Relaxed structures from a DFT study of an O vacancy near the interface of amorphous SiO2 on monolayer MoS2

They can include metastable forms and reference structures, such as a clean host or a free molecule. Learned potentials proposed many of the starting structures, and made any amorphous part.

A reaction's end (H9Mo16O85S32Si41, net moment 1 μB), relaxed in r2SCAN+rVV10:
183
Lattice="12.6898 0 0 0 10.9897 0 0 0 22.2049" pbc="T T T"
S 2.417 2.718 1.489
S 5.583 2.71 1.499
S 8.743 2.712 1.491
S 11.927 2.719 1.498
S 0.824 5.469 1.504
S 3.995 5.455 1.506
S 7.168 5.456 1.51
S 10.342 5.47 1.507
S 2.42 8.195 1.539
S 5.584 8.202 1.513
S 8.753 8.217 1.522
S 11.912 8.198 1.523
S 0.825 10.935 1.493
S 3.998 10.949 1.499
S 7.167 10.948 1.507
S 10.334 10.93 1.501
Mo 0.847 1.772 3.031
Mo 3.995 1.793 3.048
Mo 10.316 1.778 3.032
Mo 7.166 1.79 3.055
Mo 2.409 4.542 3.059
Mo 5.577 4.54 3.058
Mo 8.762 4.54 3.056
Mo 11.92 4.575 3.054
Mo 0.814 7.285 3.073
Mo 4.003 7.273 3.069
Mo 7.172 7.285 3.064
Mo 10.33 7.288 3.075
Mo 2.413 10.043 3.062
Mo 5.581 10.043 3.061
Mo 8.742 10.036 3.074
Mo 11.931 10.035 3.063
S 11.934 2.699 4.531
S 2.41 2.704 4.602
S 5.579 2.706 4.608
S 8.754 2.706 4.604
S 3.996 5.445 4.619
S 7.171 5.449 4.61
S 0.823 5.458 4.622
S 10.332 5.458 4.619
S 2.414 8.206 4.618
S 5.587 8.201 4.607
S 8.743 8.203 4.628
S 11.922 8.207 4.627
S 0.833 10.952 4.609
S 3.996 10.966 4.607
S 7.158 10.96 4.62
S 10.335 10.953 4.608
H 11.749 1.879 6.116
H 4.965 8.853 6.733
O 11.718 1.502 7.103
H 11.848 6.741 7.14
H 11.017 0.829 7.2
O 4.629 9.458 7.407
O 11.302 4.03 7.712
H 10.273 8.448 7.699
O 11.177 6.713 7.832
O 9.713 9.236 7.776
O 7.2 9.902 8.046
Si 12.088 2.737 8.275
Si 5.644 10.107 8.47
O 5.204 0.667 8.666
Si 10.965 5.333 8.663
Si 8.425 9.099 8.745
O 3.026 2.198 8.849
O 8.063 7.548 9.052
O 9.436 5.309 9.172
Si 1.495 2.383 9.296
O 5.465 3.153 9.391
O 6.708 5.356 9.433
Si 4.511 1.864 9.476
O 11.352 2.175 9.616
Si 8.111 6.097 9.733
O 0.908 0.92 9.812
O 12.046 5.15 9.857
O 5.547 9.387 9.915
Si 5.581 4.521 10.239
O 4.123 5.207 10.243
O 8.724 9.78 10.184
Si 12.115 1.025 10.51
O 1.331 3.485 10.496
O 1.7 6.08 10.494
O 11.183 10.704 10.469
O 3.707 7.706 10.707
Si 0.632 4.921 10.821
O 4.363 1.597 11.069
Si 3.202 6.239 11.065
Si 4.532 9.008 11.091
Si 9.675 10.67 11.098
O 9.126 1.218 11.157
O 3.446 10.187 11.319
O 8.19 6.071 11.351
O 5.917 4.366 11.825
O 12.406 1.488 12.032
O 10.607 5.977 12.021
Si 3.732 0.566 12.139
O 9.168 3.668 12.189
O 6.992 2.144 12.406
Si 8.616 2.152 12.386
O 0.231 5.048 12.395
Si 9.179 5.296 12.359
O 5.428 8.794 12.43
O 0.752 10.121 12.532
O 9.71 10.089 12.614
O 2.35 1.207 12.673
O 3.198 6.001 12.678
O 12.534 7.661 12.767
Si 0.834 0.71 12.92
Si 6.073 3.317 13.041
Si 11.899 6.189 12.966
O 4.768 0.16 13.323
Si 0.714 8.813 13.481
Si 5.758 9.886 13.589
O 7.285 10.383 13.562
O 9.073 1.364 13.745
O 4.655 2.826 13.666
O 2.234 8.263 13.684
Si 8.838 10.735 13.838
O 8.87 5.64 13.897
Si 2.808 6.783 14.046
O 6.885 3.926 14.315
O 0.447 0.918 14.461
O 11.389 6.089 14.5
O 1.613 6.061 14.9
O 0.083 9.312 14.902
O 4.154 6.894 14.951
O 5.498 9.193 15.014
Si 9.867 6.101 15.083
Si 4.049 2.884 15.179
O 2.8 3.875 15.171
O 9.33 10.138 15.233
O 9.258 7.524 15.546
Si 0.277 10.767 15.604
O 3.553 1.436 15.694
Si 6.754 3.708 15.92
Si 4.809 8.028 15.899
Si 1.808 4.853 15.976
O 5.176 3.461 16.199
O 9.884 5.042 16.299
Si 9.219 8.944 16.314
O 7.588 2.393 16.401
O 0.504 3.989 16.449
O 11.742 0.241 16.501
O 1.633 10.753 16.473
O 7.334 4.959 16.777
O 3.645 8.725 16.781
Si 2.683 0.896 16.949
O 5.928 7.461 16.942
O 7.85 9.197 17.166
O 2.474 5.447 17.332
O 10.517 8.939 17.255
Si 8.805 4.967 17.507
O 9.601 1.182 17.584
O 1.901 2.114 17.662
Si 8.346 2.151 17.83
Si 0.611 3.097 17.832
Si 11.152 0.875 17.859
O 3.664 0.156 17.992
Si 6.659 8.463 18.016
O 11.984 2.234 18.181
Si 3.844 9.542 18.173
O 8.916 3.589 18.341
O 9.111 6.227 18.439
O 5.431 9.389 18.585
O 12.663 8.57 18.716
Si 11.141 9.126 18.736
H 6.783 0.826 18.788
Si 2.12 5.289 18.928
O 7.333 1.596 18.956
O 0.967 4.13 19.025
O 11.231 10.735 19.028
O 2.696 9.002 19.166
O 7.387 7.868 19.329
O 1.57 6.668 19.52
H 3.868 4.071 19.638
Si 1.306 8.256 19.605
Si 8.87 7.263 19.665
O 10.095 8.341 19.71
O 3.442 4.919 19.779
O 8.868 6.536 21.094
O 0.898 8.751 21.078
H 8.076 6.1 21.425
H 1.54 8.646 21.794

A reaction's end (H9Mo16O85S32Si41, net moment 1 μB), relaxed in r2SCAN+rVV10:
183
Lattice="12.6898 0 0 0 10.9897 0 0 0 22.2049" pbc="T T T"
S 1.49 2.524 1.634
S 4.654 2.524 1.634
S 7.826 2.528 1.621
S 11.008 2.524 1.62
S 3.075 5.269 1.644
S 6.246 5.269 1.639
S 9.414 5.264 1.641
S 12.595 5.269 1.634
S 4.658 8.012 1.648
S 7.829 8.015 1.636
S 11.007 8.014 1.629
S 3.073 10.762 1.639
S 6.242 10.761 1.629
S 9.419 10.757 1.621
S 12.598 10.76 1.631
S 1.5 8.007 1.674
Mo 3.074 1.605 3.193
Mo 6.247 1.607 3.181
Mo 9.413 1.606 3.168
Mo 12.591 1.604 3.184
Mo 7.833 4.349 3.195
Mo 1.489 4.351 3.197
Mo 4.66 4.351 3.197
Mo 11.004 4.355 3.185
Mo 3.08 7.09 3.212
Mo 6.254 7.098 3.197
Mo 9.419 7.101 3.188
Mo 12.586 7.097 3.193
Mo 7.833 9.848 3.185
Mo 11.008 9.849 3.184
Mo 1.489 9.854 3.202
Mo 4.661 9.852 3.198
S 4.664 2.516 4.75
S 7.834 2.514 4.742
S 10.992 2.521 4.713
S 9.419 5.269 4.75
S 12.587 5.265 4.75
S 4.669 8.013 4.749
S 11.003 8.022 4.736
S 6.257 10.774 4.735
S 9.418 10.773 4.734
S 1.483 2.517 4.75
S 3.075 5.256 4.762
S 6.25 5.264 4.754
S 1.482 8.015 4.76
S 7.838 8.02 4.752
S 3.075 10.77 4.755
S 12.584 10.768 4.75
H 4.8 8.974 6.98
H 9.714 0.915 7.21
H 12.252 1.769 7.176
H 12.095 6.694 7.193
O 4.847 9.857 7.361
H 10.528 8.338 7.622
O 9.991 9.149 7.618
O 11.108 4.002 7.657
O 11.297 6.656 7.732
O 9.772 1.674 7.801
O 7.508 9.869 7.88
Si 11.204 2.412 7.987
Si 6.015 10.191 8.425
Si 11.101 5.298 8.627
Si 8.753 9.161 8.652
O 5.838 0.761 8.792
O 3.58 2.13 8.988
Si 2.005 2.456 9.093
O 8.389 7.672 9.151
O 9.642 5.391 9.305
O 1.221 1.056 9.49
O 5.936 3.263 9.476
O 6.926 5.592 9.535
Si 5.067 1.918 9.59
O 11.666 2.371 9.56
O 12.317 5.197 9.685
O 5.878 9.277 9.751
Si 8.369 6.238 9.85
O 9.067 10.004 9.989
O 4.376 5.217 10.247
Si 12.494 1.188 10.29
O 1.645 3.545 10.277
Si 5.88 4.64 10.309
O 11.548 10.862 10.29
O 1.969 6.142 10.387
Si 0.903 4.945 10.633
O 3.989 7.749 10.69
Si 10.05 10.836 10.928
Si 3.447 6.283 11.016
Si 4.897 9.02 10.991
O 9.467 1.362 11.071
O 4.948 1.649 11.183
O 3.9 10.275 11.204
O 8.459 6.187 11.47
O 0.177 1.552 11.828
O 6.192 4.499 11.899
O 10.926 6.123 11.985
Si 4.171 0.596 12.122
O 9.558 3.774 12.148
O 0.517 5.052 12.224
Si 8.998 2.262 12.332
O 5.836 8.832 12.303
O 7.378 2.289 12.413
Si 9.534 5.391 12.37
O 1.151 10.155 12.417
O 10.094 10.192 12.426
O 2.762 1.244 12.562
O 3.436 6.049 12.629
O 0.264 7.682 12.715
Si 1.233 0.757 12.756
Si 12.274 6.224 12.871
Si 6.436 3.423 13.072
O 5.111 0.119 13.356
Si 1.093 8.877 13.405
O 7.68 10.451 13.414
Si 6.179 9.889 13.491
O 9.474 1.425 13.659
O 5.055 2.877 13.733
O 2.614 8.345 13.672
Si 9.24 10.793 13.681
O 9.292 5.637 13.938
Si 3.15 6.847 14.008
O 0.821 0.994 14.294
O 7.248 4.053 14.336
O 11.824 6.081 14.428
O 0.431 9.414 14.8
O 1.973 6.141 14.897
O 4.529 6.918 14.873
O 6.02 9.126 14.893
Si 10.329 6.119 15.072
O 9.735 10.152 15.062
Si 4.463 2.981 15.243
O 3.235 3.999 15.249
O 9.73 7.552 15.515
Si 0.642 10.883 15.468
O 3.949 1.538 15.741
Si 5.232 8.047 15.793
Si 7.169 3.802 15.933
Si 2.187 4.963 15.993
Si 9.639 9.01 16.192
O 5.599 3.55 16.262
O 10.361 5.106 16.331
O 12.12 0.403 16.366
O 8.005 2.471 16.368
O 0.898 4.066 16.442
O 1.986 10.856 16.363
O 4.084 8.831 16.625
O 7.794 5.03 16.798
Si 3.03 0.957 16.933
O 6.315 7.48 16.879
O 8.252 9.244 17.026
O 10.93 9.077 17.143
O 2.788 5.604 17.365
Si 9.267 5.005 17.522
O 9.975 1.187 17.556
O 2.246 2.156 17.678
Si 11.55 0.956 17.766
Si 8.747 2.192 17.795
Si 0.977 3.17 17.817
Si 7.074 8.518 17.897
O 3.979 0.175 17.978
O 12.323 2.336 18.13
Si 4.249 9.569 18.062
O 9.355 3.607 18.329
O 9.569 6.22 18.516
O 5.844 9.451 18.466
O 0.405 8.607 18.572
Si 11.588 9.212 18.61
H 7.14 0.902 18.716
O 7.711 1.65 18.911
O 11.727 10.81 18.919
O 1.324 4.194 19.024
Si 2.455 5.374 18.954
O 3.134 8.918 19.03
O 7.831 7.95 19.208
H 4.313 4.24 19.473
Si 1.699 8.314 19.525
O 1.879 6.71 19.633
Si 9.311 7.383 19.61
O 10.538 8.453 19.599
O 3.797 4.992 19.772
O 1.287 8.989 20.929
O 9.287 6.83 21.124
H 8.594 6.214 21.373
H 1.684 8.677 21.75

A reaction's end (H9Mo16O85S32Si41, net moment 1 μB), relaxed in r2SCAN+rVV10:
183
Lattice="12.6898 0 0 0 10.9897 0 0 0 22.2049" pbc="T T T"
S 1.542 2.527 1.619
S 4.708 2.527 1.619
S 7.879 2.53 1.607
S 11.06 2.527 1.605
S 3.127 5.271 1.629
S 6.299 5.271 1.625
S 9.467 5.267 1.627
S 12.647 5.272 1.62
S 4.711 8.015 1.633
S 7.881 8.018 1.623
S 11.059 8.017 1.614
S 3.126 10.765 1.624
S 6.295 10.763 1.615
S 9.471 10.76 1.607
S 12.649 10.764 1.616
S 1.552 8.009 1.659
Mo 3.126 1.608 3.177
Mo 6.3 1.61 3.167
Mo 9.466 1.609 3.154
Mo 12.644 1.607 3.169
Mo 1.542 4.354 3.183
Mo 4.713 4.353 3.182
Mo 7.885 4.352 3.18
Mo 11.057 4.358 3.171
Mo 3.132 7.092 3.197
Mo 6.306 7.101 3.183
Mo 9.471 7.104 3.174
Mo 12.639 7.1 3.179
Mo 1.541 9.857 3.187
Mo 4.713 9.855 3.183
Mo 7.885 9.851 3.172
Mo 11.06 9.852 3.169
S 1.536 2.519 4.735
S 4.716 2.518 4.735
S 7.887 2.517 4.728
S 11.044 2.524 4.699
S 3.128 5.259 4.747
S 6.303 5.267 4.739
S 9.472 5.272 4.735
S 12.639 5.268 4.736
S 1.535 8.019 4.745
S 4.721 8.015 4.734
S 7.891 8.023 4.738
S 11.055 8.026 4.722
S 3.126 10.773 4.739
S 6.308 10.776 4.722
S 9.471 10.776 4.72
S 12.637 10.771 4.735
H 4.807 8.971 6.964
H 12.052 6.669 7.143
H 9.743 0.878 7.219
H 12.262 1.777 7.171
O 4.845 9.853 7.347
O 11.098 4.001 7.646
H 10.526 8.345 7.617
O 9.983 9.153 7.612
O 11.28 6.653 7.718
O 9.776 1.67 7.765
O 7.502 9.873 7.874
Si 11.203 2.412 7.974
Si 6.007 10.194 8.415
Si 11.087 5.297 8.617
Si 8.745 9.161 8.646
O 5.824 0.764 8.777
O 3.567 2.135 8.979
Si 1.991 2.46 9.084
O 8.379 7.671 9.141
O 9.629 5.389 9.298
O 1.21 1.059 9.484
O 5.924 3.264 9.467
O 6.912 5.594 9.526
Si 5.054 1.92 9.579
O 11.652 2.371 9.551
O 12.302 5.2 9.677
O 5.869 9.285 9.744
Si 8.356 6.238 9.841
O 9.059 10.001 9.984
O 4.362 5.215 10.238
Si 12.483 1.19 10.283
O 1.632 3.549 10.268
Si 5.866 4.642 10.3
O 11.537 10.863 10.284
O 1.955 6.146 10.377
Si 0.889 4.949 10.623
O 3.981 7.749 10.675
Si 10.039 10.836 10.922
Si 3.434 6.286 11.005
Si 4.885 9.022 10.981
O 9.454 1.362 11.063
O 4.936 1.646 11.171
O 3.884 10.274 11.196
O 8.444 6.187 11.46
O 0.164 1.556 11.821
O 6.179 4.501 11.89
O 10.912 6.125 11.976
Si 4.157 0.596 12.112
O 9.544 3.775 12.14
O 0.504 5.057 12.215
Si 8.984 2.263 12.323
O 5.822 8.832 12.295
O 7.364 2.29 12.403
Si 9.52 5.392 12.36
O 1.136 10.158 12.409
O 10.084 10.194 12.421
O 2.749 1.246 12.552
O 3.424 6.054 12.619
Si 1.22 0.761 12.749
O 0.248 7.686 12.707
Si 12.259 6.228 12.862
Si 6.422 3.424 13.062
O 5.098 0.12 13.346
Si 1.078 8.881 13.397
O 7.667 10.451 13.405
Si 6.165 9.89 13.482
O 9.458 1.427 13.651
O 5.04 2.878 13.723
O 2.598 8.349 13.663
Si 9.226 10.795 13.674
O 9.277 5.64 13.928
Si 3.136 6.85 13.998
O 0.809 0.998 14.286
O 7.234 4.053 14.326
O 11.809 6.083 14.419
O 0.417 9.418 14.793
O 1.958 6.143 14.885
O 4.514 6.921 14.864
O 6.005 9.129 14.886
Si 10.314 6.121 15.062
O 9.719 10.156 15.055
Si 4.448 2.983 15.232
O 3.221 4.001 15.239
O 9.716 7.554 15.506
Si 0.629 10.887 15.46
O 3.934 1.54 15.73
Si 5.217 8.049 15.785
Si 7.154 3.804 15.924
Si 2.173 4.966 15.983
Si 9.623 9.012 16.184
O 5.584 3.552 16.251
O 10.346 5.107 16.321
O 12.105 0.407 16.357
O 7.99 2.474 16.361
O 0.884 4.069 16.433
O 1.971 10.859 16.357
O 4.069 8.834 16.618
O 7.778 5.033 16.788
Si 3.016 0.96 16.925
O 6.299 7.483 16.872
O 8.237 9.245 17.019
O 10.915 9.081 17.135
O 2.774 5.608 17.353
O 9.961 1.192 17.548
Si 9.251 5.008 17.512
O 2.234 2.161 17.669
Si 11.536 0.96 17.758
Si 8.732 2.195 17.788
Si 0.965 3.173 17.809
Si 7.059 8.52 17.89
O 3.966 0.178 17.969
O 12.311 2.34 18.122
Si 4.235 9.572 18.054
O 9.339 3.611 18.321
O 9.554 6.226 18.503
O 5.829 9.453 18.459
O 0.389 8.611 18.563
Si 11.572 9.216 18.602
H 7.133 0.898 18.711
O 7.699 1.651 18.904
Si 2.442 5.38 18.943
O 11.712 10.814 18.91
O 1.312 4.198 19.015
O 3.118 8.924 19.023
O 7.815 7.953 19.201
H 4.315 4.264 19.45
Si 1.684 8.319 19.516
O 1.864 6.715 19.622
Si 9.296 7.386 19.601
O 10.522 8.457 19.591
O 3.787 5.003 19.76
O 1.269 8.991 20.921
O 9.275 6.827 21.112
H 8.583 6.209 21.358
H 1.678 8.688 21.739

A reaction's end (H9Mo16O85S32Si41, net moment 1 μB), relaxed in r2SCAN+rVV10 under constraints:
183
Lattice="12.6898 0 0 0 10.9897 0 0 0 22.2049" pbc="T T T"
S 4.705 2.443 1.525
S 7.859 2.44 1.538
S 3.103 10.641 1.532
S 6.271 10.663 1.547
S 9.445 10.667 1.543
S 1.507 2.437 1.607
S 11.045 2.433 1.557
S 3.09 5.173 1.589
S 6.269 5.177 1.565
S 9.441 5.177 1.567
S 12.627 5.179 1.573
S 1.527 7.912 1.613
S 4.682 7.906 1.572
S 7.853 7.924 1.564
S 11.031 7.928 1.557
S 12.623 10.686 1.575
Mo 3.144 1.487 3.047
Mo 6.278 1.517 3.092
Mo 9.434 1.516 3.09
Mo 4.684 4.256 3.125
Mo 7.858 4.258 3.118
Mo 11.025 4.271 3.115
Mo 6.279 7.004 3.124
Mo 9.442 7.014 3.116
Mo 12.607 7.015 3.126
Mo 4.688 9.749 3.111
Mo 1.516 9.766 3.132
Mo 7.859 9.758 3.109
Mo 11.029 9.762 3.113
Mo 12.601 1.52 3.155
Mo 1.504 4.272 3.161
Mo 3.107 6.997 3.15
S 4.684 2.411 4.654
S 7.852 2.422 4.661
S 10.981 2.443 4.651
S 3.114 5.169 4.704
S 6.276 5.169 4.678
S 9.438 5.182 4.677
S 12.594 5.201 4.684
S 1.508 7.931 4.694
S 4.701 7.925 4.678
S 7.861 7.932 4.678
S 11.02 7.938 4.668
S 3.109 10.689 4.662
S 6.275 10.682 4.654
S 9.438 10.686 4.661
S 12.608 10.658 4.682
S 1.41 2.489 4.828
H 0.553 3.003 5.799
H 4.978 8.734 7.009
H 11.319 1.036 7.126
O 12.181 1.457 7.221
H 12.28 6.861 7.319
O 4.825 9.586 7.428
H 10.486 8.367 7.596
O 9.905 9.145 7.574
O 11.586 4.07 7.714
O 11.447 6.745 7.788
O 7.446 9.926 7.946
Si 12.381 2.73 8.209
Si 5.922 10.2 8.439
O 5.522 0.772 8.592
Si 8.694 9.146 8.642
Si 11.262 5.37 8.653
O 3.34 2.296 8.81
O 8.32 7.631 9.082
Si 1.795 2.498 9.25
O 9.727 5.391 9.158
Si 4.815 1.949 9.43
O 5.781 3.233 9.365
O 7.007 5.435 9.43
O 11.717 2.375 9.684
Si 8.41 6.171 9.738
O 12.36 5.292 9.836
O 1.254 1.048 9.856
O 5.878 9.513 9.902
O 9.082 9.925 10.002
Si 5.878 4.594 10.223
O 4.415 5.271 10.215
O 1.678 3.62 10.449
O 11.515 10.851 10.426
Si 12.447 1.175 10.511
O 2.011 6.212 10.476
O 4.073 7.775 10.643
Si 0.949 5.031 10.782
O 4.696 1.648 11.019
Si 3.52 6.331 11.031
Si 9.989 10.786 10.986
O 9.398 1.317 11.081
Si 4.858 9.091 11.063
O 3.752 10.247 11.3
O 8.497 6.14 11.356
O 6.205 4.445 11.812
O 10.922 6.078 12.018
Si 4.046 0.639 12.096
O 0.025 1.586 12.059
O 9.496 3.749 12.161
Si 8.934 2.237 12.335
O 7.31 2.24 12.403
O 0.557 5.152 12.364
Si 9.505 5.372 12.35
O 5.748 8.871 12.404
O 1.071 10.218 12.524
O 9.981 10.153 12.485
O 2.68 1.302 12.633
O 3.531 6.11 12.648
O 0.158 7.76 12.779
Si 1.167 0.809 12.903
Si 6.384 3.408 13.031
Si 12.225 6.28 12.951
O 5.081 0.242 13.287
Si 1.04 8.914 13.472
O 7.6 10.477 13.517
Si 6.078 9.976 13.55
O 9.42 1.427 13.672
O 4.974 2.91 13.669
O 2.564 8.365 13.661
Si 9.165 10.801 13.74
O 9.204 5.691 13.897
Si 3.137 6.885 14.016
O 7.189 4.038 14.3
O 0.841 1.018 14.46
O 11.724 6.156 14.49
O 1.94 6.163 14.868
O 4.477 6.992 14.933
O 0.433 9.417 14.904
O 5.833 9.289 14.981
Si 10.204 6.163 15.073
O 9.685 10.187 15.121
Si 4.376 2.975 15.182
O 3.157 4.003 15.198
O 9.588 7.583 15.538
Si 0.614 10.876 15.594
O 3.848 1.537 15.693
Si 7.085 3.8 15.901
Si 5.139 8.132 15.867
Si 2.135 4.977 15.965
O 5.517 3.523 16.206
Si 9.559 9.036 16.24
O 10.221 5.117 16.305
O 12.046 0.376 16.436
O 7.939 2.489 16.36
O 0.839 4.096 16.43
O 1.927 10.87 16.532
O 3.984 8.848 16.747
O 7.664 5.046 16.77
O 6.262 7.569 16.913
Si 2.996 1.011 16.965
O 8.188 9.315 17.087
O 10.856 9.06 17.182
O 2.757 5.611 17.329
Si 9.133 5.043 17.503
O 9.923 1.263 17.584
O 2.239 2.243 17.686
Si 11.486 0.985 17.816
Si 8.664 2.231 17.802
Si 0.935 3.217 17.819
O 3.994 0.269 17.994
Si 7.011 8.587 17.957
Si 4.19 9.654 18.142
O 12.306 2.348 18.151
O 9.228 3.663 18.34
O 9.444 6.284 18.461
O 5.784 9.511 18.539
O 0.343 8.669 18.587
Si 11.511 9.234 18.648
H 7.05 0.926 18.697
O 7.625 1.668 18.902
Si 2.418 5.423 18.923
O 1.262 4.266 19.011
O 11.611 10.834 18.97
O 3.054 9.084 19.137
O 7.763 8.008 19.266
H 4.22 4.229 19.502
Si 1.634 8.384 19.546
O 1.88 6.787 19.572
Si 9.238 7.396 19.619
O 10.479 8.45 19.636
O 3.749 5.027 19.751
O 1.15 8.974 20.965
O 9.239 6.762 21.099
H 8.547 6.138 21.332
H 1.6 8.706 21.774

A reaction's end (H9Mo16O85S32Si41, net moment 1 μB), relaxed in r2SCAN+rVV10:
183
Lattice="12.6898 0 0 0 10.9897 0 0 0 22.2049" pbc="T T T"
S 5.679 2.857 1.549
S 5.675 8.357 1.55
S 0.909 0.109 1.56
S 4.085 0.114 1.55
S 7.263 0.11 1.556
S 10.433 0.105 1.561
S 2.497 2.865 1.55
S 8.852 2.85 1.552
S 12.017 2.857 1.553
S 0.913 5.612 1.557
S 4.084 5.603 1.553
S 7.259 5.598 1.553
S 10.439 5.604 1.553
S 2.505 8.357 1.58
S 8.852 8.365 1.555
S 12.01 8.353 1.566
Mo 0.916 1.944 3.109
Mo 4.089 1.949 3.1
Mo 7.262 1.941 3.11
Mo 10.435 1.939 3.114
Mo 2.499 4.692 3.114
Mo 5.673 4.686 3.108
Mo 8.851 4.684 3.105
Mo 12.018 4.69 3.11
Mo 0.909 7.437 3.12
Mo 4.095 7.434 3.11
Mo 7.266 7.437 3.099
Mo 10.428 7.435 3.114
Mo 2.502 10.197 3.118
Mo 5.673 10.191 3.11
Mo 8.844 10.183 3.12
Mo 12.017 10.184 3.122
S 0.915 0.118 4.677
S 4.089 0.132 4.659
S 7.255 0.115 4.674
S 10.427 0.107 4.675
S 2.503 2.858 4.665
S 5.674 2.857 4.666
S 8.848 2.857 4.669
S 12.025 2.861 4.662
S 0.91 5.605 4.675
S 4.091 5.603 4.667
S 7.264 5.604 4.66
S 10.427 5.599 4.661
S 5.686 8.349 4.654
S 8.836 8.345 4.666
S 12.011 8.349 4.679
S 2.506 8.357 4.67
H 4.536 8.788 6.94
H 11.219 1.503 7.123
H 11.842 6.707 7.337
O 4.506 9.662 7.339
O 10.764 3.922 7.659
H 10.185 8.197 7.672
O 9.669 9.022 7.685
O 10.983 6.592 7.755
O 7.148 9.721 7.882
Si 10.545 2.365 8.099
O 8.988 1.926 8.165
Si 5.652 10.032 8.417
Si 10.768 5.221 8.624
Si 8.395 9.032 8.664
O 5.447 0.601 8.779
H 8.543 1.93 9.019
O 3.199 1.987 8.963
Si 1.623 2.327 9.039
O 8.006 7.546 9.167
O 9.306 5.296 9.303
O 0.804 0.938 9.403
O 5.582 3.09 9.479
O 6.593 5.414 9.53
Si 4.678 1.762 9.578
O 11.254 2.261 9.576
O 11.978 5.102 9.681
O 5.512 9.139 9.756
Si 8.013 6.109 9.854
O 8.668 9.877 10.015
O 1.272 3.401 10.237
O 4.036 5.053 10.248
Si 12.106 1.063 10.251
Si 5.537 4.474 10.307
O 11.154 10.738 10.273
O 1.637 5.993 10.385
Si 0.558 4.807 10.621
O 3.664 7.583 10.715
Si 9.673 10.689 10.943
Si 3.11 6.119 11.025
Si 4.55 8.871 11.006
O 9.071 1.221 11.076
O 4.548 1.496 11.17
O 3.532 10.11 11.225
O 8.097 6.049 11.475
O 12.52 1.398 11.785
O 5.855 4.338 11.896
O 10.566 5.947 11.979
Si 3.797 0.441 12.13
O 9.165 3.624 12.15
O 0.17 4.895 12.211
O 5.499 8.698 12.313
O 7 2.117 12.431
Si 8.618 2.112 12.359
Si 9.164 5.243 12.376
O 0.777 9.989 12.402
O 9.734 10.057 12.442
O 2.387 1.072 12.588
O 3.077 5.87 12.634
Si 0.85 0.592 12.742
O 12.584 7.52 12.694
Si 11.916 6.058 12.86
Si 6.074 3.271 13.083
Si 0.724 8.71 13.391
O 4.762 10.977 13.353
Si 5.817 9.75 13.511
O 7.327 10.298 13.463
O 9.117 1.277 13.674
O 4.688 2.741 13.737
O 2.243 8.171 13.658
Si 8.888 10.643 13.712
O 8.937 5.493 13.944
Si 2.786 6.678 14.008
O 0.387 0.826 14.267
O 6.905 3.895 14.335
O 11.475 5.915 14.417
O 0.059 9.243 14.786
O 1.618 5.976 14.91
O 4.172 6.756 14.857
O 5.617 8.994 14.91
Si 9.986 5.966 15.073
O 9.401 10.005 15.086
O 2.844 3.809 15.247
Si 4.109 2.839 15.255
O 9.403 7.406 15.512
Si 0.289 10.713 15.451
O 3.655 1.385 15.773
Si 4.858 7.88 15.796
Si 6.81 3.667 15.939
Si 1.827 4.794 16.005
O 5.235 3.458 16.249
Si 9.29 8.852 16.212
O 10.024 4.951 16.328
O 1.684 10.684 16.26
O 11.817 0.21 16.422
O 7.614 2.319 16.385
O 0.529 3.916 16.467
O 3.697 8.622 16.648
O 7.461 4.889 16.789
Si 2.686 0.779 16.912
O 5.958 7.313 16.86
O 7.891 9.073 17.026
O 10.564 8.912 17.188
O 2.456 5.423 17.368
O 9.629 1.045 17.501
Si 8.929 4.85 17.52
O 1.851 1.949 17.64
Si 11.19 0.796 17.783
Si 8.396 2.035 17.79
Si 0.619 2.993 17.825
Si 6.707 8.344 17.891
O 3.591 10.967 17.98
Si 3.873 9.376 18.074
O 11.956 2.179 18.153
O 9.013 3.449 18.318
O 9.235 6.071 18.508
O 5.471 9.266 18.464
H 6.722 0.825 18.702
O 0.014 8.469 18.672
Si 11.193 9.062 18.667
O 7.407 1.459 18.928
Si 2.111 5.195 18.948
O 0.998 3.999 19.038
O 11.311 10.665 18.96
O 2.771 8.729 19.063
O 7.452 7.763 19.202
O 1.48 6.521 19.608
Si 8.929 7.203 19.622
Si 1.335 8.13 19.567
O 10.141 8.293 19.646
O 3.503 4.791 19.666
H 3.526 4.719 20.622
O 0.991 8.752 21.016
O 8.875 6.608 21.118
H 8.111 6.088 21.386
H 1.671 8.725 21.7
